Relaxed point defects in AlSi4NC4 (Pmc21)

Each is one defect in a periodic cell, named by the atoms that it adds and removes. Nearby atoms may have rearranged, and its site needn't be the most stable one. Unless it was free, the lattice is the bulk crystal's, which may come from another functional.

One interstitial Cu atom (Al48C192CuN48Si192, charge +1), relaxed in r2SCAN:
481
Lattice="-9.2382 0 10.084 9.2382 0 10.084 0 26.6812 0" pbc="T T T"
Si 0.01 7.126 0.011
Si 0.004 12.465 0.007
Si 0.001 17.785 0
Si 0 23.088 0.023
Al 0.002 1.774 0.068
C -1.54 4.431 1.897
C 1.539 4.434 1.892
C 0.001 7.115 1.901
C -1.54 9.787 1.902
C 1.545 9.786 1.906
C 0.002 12.45 1.9
C -1.54 15.112 1.896
C 1.54 15.113 1.897
C 0 17.771 1.894
C -1.54 20.423 1.894
C 1.54 20.423 1.893
C 0 23.058 1.883
N 0 1.851 2.002
N -1.539 25.833 2
N 1.539 25.832 2
Si -1.54 6.227 2.529
Si 1.538 6.227 2.527
Si 0.002 8.9 2.527
Si -1.54 11.569 2.526
Si 1.542 11.568 2.527
Si 0 14.231 2.523
Si -1.54 16.89 2.52
Si 1.539 16.891 2.52
Si 0 19.547 2.516
Si -1.54 22.204 2.504
Si 1.54 22.204 2.504
Al -1.54 0.915 2.625
Al 1.539 0.914 2.624
Si 0.001 3.577 2.552
Al 0 24.886 2.585
C -3.078 3.613 4.41
C -0.002 3.613 4.41
C 3.073 3.607 4.407
C -1.54 6.253 4.419
C 1.532 6.251 4.42
C -3.079 8.908 4.419
C -0.001 8.908 4.419
C 3.078 8.908 4.421
C -1.54 11.569 4.42
C 1.54 11.57 4.42
C -3.079 14.232 4.417
C 0 14.232 4.418
C 3.078 14.234 4.417
C -1.54 16.896 4.415
C 1.54 16.897 4.415
C -3.079 19.563 4.412
C 0 19.563 4.413
C 3.079 19.563 4.413
C -1.54 22.239 4.406
C 1.539 22.24 4.406
N -1.54 0.839 4.523
N 1.537 0.837 4.523
N -3.079 24.822 4.52
N -0.001 24.821 4.519
N 3.078 24.822 4.52
Si 4.608 4.45 5.029
Si -1.54 4.468 5.029
Si 1.535 4.465 5.03
Si -3.075 7.132 5.042
Si -0.004 7.132 5.042
Si 3.059 7.132 5.042
Si -4.615 9.796 5.044
Si -1.54 9.795 5.044
Si 1.535 9.796 5.044
Si 4.609 9.802 5.038
Si -3.079 12.46 5.044
Si -0.001 12.46 5.044
Si 3.076 12.464 5.044
Si -4.617 15.123 5.043
Si -1.54 15.122 5.043
Si 1.538 15.123 5.043
Si 4.616 15.127 5.043
Si -3.079 17.785 5.042
Si 0 17.784 5.042
Si 3.079 17.786 5.042
Si -4.619 20.447 5.042
Si -1.54 20.446 5.042
Si 1.54 20.446 5.042
Si 4.619 20.447 5.042
Al -3.078 1.777 5.108
Al -0.001 1.778 5.107
Al 3.075 1.773 5.108
Si -3.079 23.089 5.064
Si -0.001 23.088 5.064
Si 3.079 23.088 5.064
Al -4.618 25.747 5.144
Al -1.539 25.748 5.144
Al 1.538 25.747 5.143
Al 4.618 25.747 5.143
C -4.616 4.432 6.932
C -1.54 4.434 6.931
C 1.537 4.432 6.932
C 4.61 4.424 6.932
C -6.148 7.112 6.939
C -3.076 7.115 6.938
C -0.003 7.115 6.938
C 3.068 7.113 6.939
C -4.612 9.786 6.939
C -1.54 9.786 6.939
C 1.532 9.786 6.939
C 4.588 9.804 6.938
C -6.153 12.458 6.939
C -3.078 12.452 6.939
C -0.001 12.452 6.939
C 3.074 12.458 6.939
C 6.154 12.464 6.94
C -4.617 15.115 6.938
C -1.54 15.113 6.937
C 1.538 15.115 6.938
C 4.616 15.118 6.938
C -6.158 17.772 6.936
C -3.079 17.771 6.936
C -0.001 17.771 6.936
C 3.079 17.772 6.936
C 6.158 17.772 6.936
C -4.619 20.423 6.936
C -1.54 20.423 6.935
C 1.539 20.423 6.936
C 4.619 20.423 6.936
C -6.158 23.058 6.924
C -3.079 23.058 6.924
C 0 23.058 6.924
C 3.079 23.058 6.924
C 6.159 23.058 6.924
N -6.154 1.846 7.043
N -3.078 1.849 7.043
N -0.001 1.85 7.043
N 3.075 1.846 7.043
N 6.153 1.842 7.044
C 6.093 7.074 6.96
N -4.618 25.831 7.043
N -1.539 25.833 7.043
N 1.538 25.831 7.042
N 4.617 25.83 7.042
Si -4.618 22.204 7.546
Si -1.54 22.204 7.545
Si 1.539 22.204 7.546
Si 4.619 22.204 7.546
Si -6.15 3.57 7.591
Si -3.077 3.577 7.588
Si -0.003 3.577 7.588
Si 3.07 3.571 7.591
Si 6.146 3.562 7.594
Si -4.609 6.225 7.567
Si -1.54 6.227 7.566
Si 1.529 6.225 7.567
Si 4.582 6.206 7.58
Si -6.138 8.897 7.568
Si -3.075 8.897 7.563
Si -0.005 8.898 7.563
Si 3.058 8.897 7.568
Si 6.068 8.952 7.637
Si -4.615 11.568 7.563
Si -1.54 11.567 7.562
Si 1.536 11.568 7.563
Si 4.609 11.586 7.568
Si -6.155 14.237 7.564
Si -3.078 14.232 7.562
Si -0.001 14.232 7.562
Si 3.076 14.237 7.564
Si 6.156 14.243 7.566
Si -4.618 16.892 7.561
Si -1.54 16.891 7.561
Si 1.539 16.892 7.561
Si 4.618 16.894 7.562
Si -6.158 19.548 7.558
Si -3.079 19.547 7.558
Si 0 19.547 7.558
Si 3.079 19.548 7.558
Si 6.159 19.548 7.558
Al -6.157 24.885 7.627
Al -3.078 24.886 7.627
Al -0.001 24.886 7.627
Al 3.078 24.885 7.627
Al 6.159 24.886 7.626
Al -4.615 0.913 7.667
Al -1.54 0.915 7.667
Al 1.536 0.913 7.667
Al 4.613 0.909 7.666
C -6.157 3.611 9.45
C -3.079 3.613 9.448
C -0.001 3.613 9.448
C 3.078 3.611 9.45
C -7.698 22.24 9.448
C -4.619 22.24 9.448
C -1.54 22.24 9.448
C 1.539 22.24 9.448
C 4.619 22.24 9.448
C 7.698 22.24 9.448
C 6.156 3.613 9.453
C -7.692 6.249 9.467
C 4.612 6.249 9.467
C 7.699 6.244 9.491
C -4.618 6.251 9.461
C -1.54 6.252 9.461
C 1.538 6.252 9.461
C -6.155 8.908 9.461
C -3.078 8.908 9.46
C -0.001 8.908 9.459
C 3.076 8.908 9.461
C 6.15 8.914 9.492
C -7.696 11.573 9.463
C -4.618 11.57 9.458
C -1.539 11.571 9.458
C 1.538 11.57 9.458
C 4.616 11.573 9.463
C 7.699 11.578 9.466
C -6.157 14.234 9.46
C -3.079 14.234 9.457
C 0 14.234 9.457
C 3.078 14.235 9.459
C 6.157 14.235 9.461
C -7.698 16.898 9.458
C -4.619 16.897 9.457
C -1.539 16.896 9.457
C 1.539 16.897 9.457
C 4.618 16.898 9.458
C 7.699 16.898 9.458
C -6.158 19.563 9.455
C -3.079 19.563 9.455
C 0 19.563 9.454
C 3.079 19.563 9.455
C 6.159 19.563 9.455
N -7.697 0.838 9.565
N -4.618 0.838 9.566
N -1.54 0.839 9.566
N 1.538 0.838 9.566
N 4.618 0.838 9.565
N 7.698 0.839 9.565
N -6.158 24.822 9.562
N -3.079 24.822 9.562
N -0.001 24.822 9.562
N 3.079 24.822 9.562
N 6.159 24.822 9.561
Al -6.157 1.776 10.15
Al -3.079 1.779 10.149
Al -0.001 1.779 10.149
Al 3.078 1.776 10.15
Si 7.698 4.45 10.089
Si -7.694 4.462 10.076
Si -4.617 4.463 10.067
Si -1.54 4.465 10.066
Si 1.538 4.464 10.067
Si 4.614 4.462 10.076
Si -6.154 7.132 10.084
Si -3.079 7.131 10.077
Si 0 7.131 10.077
Si 3.075 7.133 10.084
Si 6.148 7.126 10.095
Si -7.682 9.804 10.103
Si -4.615 9.798 10.082
Si -1.54 9.798 10.078
Si 1.536 9.798 10.082
Si 4.602 9.804 10.103
Si 7.699 9.807 10.098
Si -6.154 12.463 10.087
Si -3.08 12.462 10.08
Si 0.001 12.462 10.08
Si 3.074 12.463 10.087
Si 6.155 12.464 10.091
Si -7.696 15.125 10.086
Si -4.617 15.124 10.084
Si -1.539 15.123 10.083
Si 1.538 15.124 10.084
Si 4.617 15.124 10.086
Si 7.699 15.124 10.086
Si -6.158 17.785 10.084
Si -3.079 17.785 10.084
Si 0 17.785 10.083
Si 3.079 17.785 10.084
Si 6.158 17.785 10.084
Si -7.698 20.447 10.084
Si -4.619 20.446 10.084
Si -1.54 20.447 10.084
Si 1.539 20.447 10.084
Si 4.619 20.447 10.084
Si 7.699 20.447 10.084
Si -6.158 23.088 10.107
Si -3.079 23.089 10.107
Si 0 23.089 10.107
Si 3.079 23.088 10.107
Si 6.159 23.088 10.107
Al 6.157 1.774 10.151
Al -7.698 25.747 10.186
Al -4.618 25.748 10.186
Al -1.54 25.749 10.186
Al 1.539 25.748 10.186
Al 4.619 25.747 10.186
Al 7.698 25.747 10.186
C -4.621 4.43 11.969
C -1.54 4.432 11.969
C 1.542 4.43 11.969
C 4.619 4.434 11.976
C -6.162 7.117 11.978
C -3.082 7.112 11.977
C 0.003 7.113 11.977
C 3.083 7.117 11.978
C 6.158 7.115 11.985
C -4.619 9.786 11.977
C -1.54 9.789 11.978
C 1.54 9.786 11.977
C 4.614 9.787 11.99
C -6.157 12.451 11.982
C -3.082 12.455 11.975
C 0.003 12.455 11.975
C 3.078 12.451 11.982
C 6.157 12.45 11.984
C -4.62 15.115 11.979
C -1.54 15.113 11.979
C 1.541 15.115 11.979
C 4.619 15.113 11.981
C -6.159 17.771 11.978
C -3.079 17.771 11.978
C 0 17.771 11.978
C 3.08 17.771 11.978
C 6.159 17.771 11.978
C -4.619 20.423 11.978
C -1.54 20.423 11.977
C 1.54 20.423 11.978
C 4.619 20.423 11.978
C -6.158 23.058 11.967
C -3.079 23.059 11.967
C 0 23.058 11.967
C 3.079 23.058 11.967
C 6.159 23.058 11.967
N -6.16 1.849 12.085
N 3.08 1.849 12.085
N -3.08 1.852 12.085
N 0.001 1.852 12.085
N 6.159 1.851 12.086
N -4.619 25.833 12.085
N -1.539 25.834 12.085
N 1.539 25.833 12.085
N 4.619 25.832 12.084
Si -6.161 3.575 12.63
Si -3.08 3.579 12.628
Si 0.001 3.579 12.628
Si 3.082 3.576 12.631
Si 6.158 3.577 12.636
Si -4.631 6.22 12.588
Si -1.54 6.223 12.59
Si 1.551 6.221 12.588
Si 4.62 6.227 12.611
Si -6.155 8.898 12.609
Si -3.082 8.899 12.589
Si 0.002 8.9 12.589
Si 3.076 8.898 12.609
Si 6.157 8.9 12.611
Si -4.618 11.567 12.603
Si -1.54 11.58 12.583
Si 1.539 11.568 12.603
Si 4.617 11.569 12.611
Si -6.159 14.232 12.605
Si -3.081 14.235 12.603
Si 0.002 14.235 12.603
Si 3.08 14.232 12.605
Si 6.159 14.231 12.607
Si -4.62 16.892 12.603
Si -1.54 16.892 12.603
Si 1.541 16.892 12.603
Si 4.62 16.891 12.604
Si -6.159 19.548 12.6
Si -3.079 19.548 12.6
Si 0 19.548 12.6
Si 3.08 19.548 12.6
Si 6.159 19.547 12.6
Si -4.619 22.204 12.588
Si -1.54 22.204 12.588
Si 1.54 22.204 12.588
Si 4.619 22.204 12.588
Al -4.62 0.915 12.707
Al -1.54 0.917 12.707
Al 1.54 0.915 12.707
Al 4.62 0.914 12.708
Al -6.159 24.887 12.669
Al -3.079 24.887 12.669
Al 0 24.887 12.668
Al 3.079 24.887 12.669
Al 6.159 24.887 12.669
C -3.082 3.612 14.492
C 0.003 3.612 14.492
C 3.086 3.607 14.491
C -4.661 6.229 14.48
C -1.54 6.241 14.491
C 1.581 6.229 14.48
C 4.627 6.251 14.504
C -3.09 8.915 14.49
C 0.011 8.915 14.49
C 3.081 8.908 14.505
C -4.62 11.574 14.502
C -1.539 11.616 14.479
C 1.541 11.574 14.502
C 4.619 11.57 14.504
C -3.082 14.24 14.499
C 0.003 14.241 14.5
C 3.081 14.234 14.501
C -4.62 16.898 14.499
C -1.54 16.898 14.499
C 1.541 16.898 14.499
C 4.62 16.897 14.499
C -3.079 19.563 14.497
C 0 19.563 14.497
C 3.08 19.563 14.497
C -4.619 22.24 14.49
C -1.54 22.24 14.49
C 1.54 22.24 14.49
C 4.62 22.24 14.49
N -4.621 0.838 14.607
N -1.54 0.84 14.607
N 1.541 0.838 14.607
N 4.621 0.837 14.607
N -3.079 24.822 14.604
N 0 24.822 14.604
N 3.08 24.822 14.604
Si 1.55 4.45 15.113
Si -1.54 4.455 15.108
Si 4.623 4.465 15.114
Si -3.151 7.091 15.054
Si 0.072 7.091 15.054
Si 3.1 7.132 15.126
Si 1.549 9.803 15.123
Si -1.539 9.876 15.059
Si -3.089 12.476 15.127
Si 0.01 12.476 15.127
Si 3.084 12.464 15.128
Si -1.54 15.127 15.126
Si 1.543 15.127 15.127
Si -3.08 17.786 15.125
Si 0.001 17.786 15.126
Si 3.08 17.786 15.126
Si -1.54 20.447 15.126
Si 1.54 20.447 15.126
Si -3.08 23.089 15.149
Si 0 23.088 15.149
Si 3.08 23.088 15.149
Al -3.082 1.773 15.191
Al 0.002 1.773 15.191
Al 3.083 1.773 15.191
Al -1.539 25.747 15.227
Al 1.54 25.746 15.227
Cu -1.541 8.007 16.424
C -1.54 4.398 17.015
C 1.548 4.424 17.017
C 0.065 7.075 17.044
C 1.571 9.804 17.022
C -1.539 9.863 17.046
C 0.005 12.464 17.024
C -1.54 15.117 17.022
C 1.543 15.118 17.022
C 0.001 17.772 17.02
C -1.54 20.423 17.02
C 1.54 20.423 17.02
C 0 23.058 17.008
N 0.005 1.842 17.128
N -1.539 25.832 17.126
N 1.541 25.829 17.126
Si 0.003 14.243 17.65
Si -1.54 16.895 17.646
Si 1.541 16.894 17.646
Si 0 19.549 17.642
Si -1.54 22.205 17.63
Si 1.54 22.204 17.63
Si 0.012 3.562 17.678
Si -1.54 6.121 17.722
Si 1.576 6.206 17.664
Si 0.091 8.952 17.721
Si -1.54 11.611 17.662
Si 1.55 11.586 17.653
Al 0 24.885 17.711
Al -1.54 0.912 17.75
Al 1.545 0.909 17.751
C 0.002 3.613 19.537
C 0.002 14.235 19.545
C 0 19.563 19.539
C 0.009 8.914 19.575
N 0 24.822 19.646
